Relaxed point defects in La2Cu2In (P4/mbm)

Each is one defect in a periodic cell, named by the atoms that it adds and removes. Nearby atoms may have rearranged, and its site needn't be the most stable one. Unless it was free, the lattice is the bulk crystal's, which may come from another functional.

One La vacancy (Cu24In12La23), relaxed in r2SCAN:
59
Lattice="7.8356 7.8356 0 -7.8356 7.8356 0 0 0 11.8592" pbc="T T T"
La -1.348 2.569 0
La -2.437 6.427 0
La 5.242 6.375 0
La 2.457 9.16 0
La -5.327 9.317 0
La -1.413 10.34 0
La 1.4 13.153 0
Cu -4.82 6.933 1.943
In 7.803 7.807 1.901
Cu 4.816 8.734 1.911
In 3.89 11.721 1.901
Cu 0.98 3.141 1.982
In 3.834 3.956 1.95
Cu -0.777 4.898 1.982
Cu 2.988 6.906 1.978
In 0.038 7.752 1.95
Cu -3.042 8.711 1.967
Cu 0.908 10.858 1.974
Cu -0.896 12.662 1.974
La -1.393 2.525 3.901
La -2.525 6.397 3.942
La 5.32 6.443 3.941
La -5.356 9.228 3.942
La 2.525 9.238 3.941
La -1.422 10.332 3.937
La 1.434 5.352 3.951
La 1.399 13.152 3.954
Cu 0.884 3.023 5.93
Cu -0.894 4.801 5.93
Cu -4.821 6.932 5.93
Cu 3.04 6.958 5.93
In -0.018 7.841 5.93
In 7.813 7.847 5.93
Cu -3.033 8.72 5.93
Cu 4.837 8.754 5.93
Cu 0.881 10.84 5.93
In -3.912 11.735 5.93
In 3.929 11.731 5.93
Cu -0.913 12.635 5.93
La 1.434 5.352 7.908
La -2.525 6.397 7.918
La 5.32 6.443 7.918
La -5.356 9.228 7.918
La 2.525 9.238 7.918
La -1.422 10.332 7.922
La 1.399 13.152 7.905
La -1.393 2.525 7.958
Cu 0.98 3.141 9.877
In 3.834 3.956 9.909
Cu -0.777 4.898 9.877
Cu -4.82 6.933 9.916
Cu 2.988 6.906 9.881
In 0.038 7.752 9.909
Cu -3.042 8.711 9.893
Cu 4.816 8.734 9.949
Cu 0.908 10.858 9.885
Cu -0.896 12.662 9.885
In 7.803 7.807 9.959
In 3.89 11.721 9.959

One Cu vacancy (Cu23In12La24), relaxed in r2SCAN:
59
Lattice="7.8356 7.8356 0 -7.8356 7.8356 0 0 0 11.8592" pbc="T T T"
La -1.393 2.524 0.02
La 1.446 5.364 0.012
La -2.528 6.418 0.001
La 5.31 6.439 0.001
La -5.336 9.225 0.001
La 2.521 9.228 0.001
La 1.393 13.146 0.003
Cu 0.938 3.069 1.977
Cu -0.849 4.856 1.977
Cu -4.813 6.94 1.977
In -0.111 7.88 1.977
Cu 4.821 8.739 1.977
Cu -2.996 8.758 1.977
Cu 0.897 10.835 1.977
In -3.873 11.642 1.977
In 3.891 11.759 1.977
Cu -0.918 12.65 1.977
In 0.006 15.644 1.977
La -1.393 2.524 3.933
La 1.446 5.364 3.941
La -2.528 6.418 3.952
La 5.31 6.439 3.952
La -5.336 9.225 3.952
La 2.521 9.228 3.952
La -1.398 10.355 3.98
La 1.393 13.146 3.95
Cu 0.905 3.035 5.897
In 3.907 3.915 5.92
Cu -0.883 4.823 5.897
Cu -4.824 6.929 5.935
Cu 3.017 6.935 5.941
In -0.002 7.825 5.92
In 7.821 7.833 5.924
Cu -3.027 8.726 5.94
Cu 4.817 8.735 5.924
Cu 0.91 10.851 5.925
In 3.915 11.738 5.924
Cu -0.902 12.664 5.925
La -1.403 2.514 7.906
La 1.385 5.303 7.906
La -2.515 6.418 7.906
La 5.313 6.417 7.906
La -5.336 9.239 7.906
La 2.499 9.231 7.906
La -1.403 10.35 7.906
La 1.4 13.153 7.906
Cu 0.905 3.035 9.916
In 3.907 3.915 9.892
Cu -0.883 4.823 9.916
Cu -4.824 6.929 9.877
Cu 3.017 6.935 9.871
In -0.002 7.825 9.892
In 7.821 7.833 9.888
Cu -3.027 8.726 9.872
Cu 4.817 8.735 9.888
Cu 0.91 10.851 9.887
In 3.915 11.738 9.888
Cu -0.902 12.664 9.887
La -1.398 10.355 11.832

One In vacancy (Cu24In11La24), relaxed in r2SCAN:
59
Lattice="7.8356 7.8356 0 -7.8356 7.8356 0 0 0 11.8592" pbc="T T T"
La -1.376 2.496 0.009
La 5.34 6.46 0.009
La -5.34 9.211 0.009
La 1.376 13.175 0.009
Cu 1 3.158 1.977
In -3.918 3.918 1.977
In 3.918 3.918 1.977
Cu -0.92 4.818 1.977
Cu -4.677 6.836 1.977
Cu 3.017 6.916 1.977
In 0 7.836 1.977
Cu -3.017 8.755 1.977
Cu 4.677 8.835 1.977
Cu 0.92 10.853 1.977
Cu -1 12.513 1.977
La -1.376 2.496 3.944
La 5.34 6.46 3.944
La -5.34 9.211 3.944
La 1.376 13.175 3.944
La 1.395 5.333 3.978
La -2.503 6.44 3.978
La 2.503 9.231 3.978
La -1.395 10.338 3.978
Cu 0.887 3 5.916
In -3.918 3.918 5.891
In 3.918 3.918 5.891
Cu -0.922 4.799 5.923
Cu -4.836 6.949 5.916
Cu 3.037 6.914 5.923
Cu 4.836 8.723 5.916
Cu -3.037 8.757 5.923
Cu 0.922 10.872 5.923
Cu -0.887 12.672 5.916
In 0 0 6.044
In 0 7.836 5.957
La -1.443 2.544 7.906
La 1.374 5.3 7.906
La 5.291 6.393 7.906
La -2.535 6.462 7.906
La 2.535 9.209 7.906
La -5.291 9.279 7.906
La -1.374 10.371 7.906
La 1.443 13.127 7.906
In 0 0 9.768
Cu 0.887 3 9.896
In -3.918 3.918 9.921
In 3.918 3.918 9.921
Cu -0.922 4.799 9.889
Cu -4.836 6.949 9.896
Cu 3.037 6.914 9.889
In 0 7.836 9.855
Cu 4.836 8.723 9.896
Cu -3.037 8.757 9.889
Cu 0.922 10.872 9.889
Cu -0.887 12.672 9.896
La 1.395 5.333 11.835
La -2.503 6.44 11.835
La 2.503 9.231 11.835
La -1.395 10.338 11.835
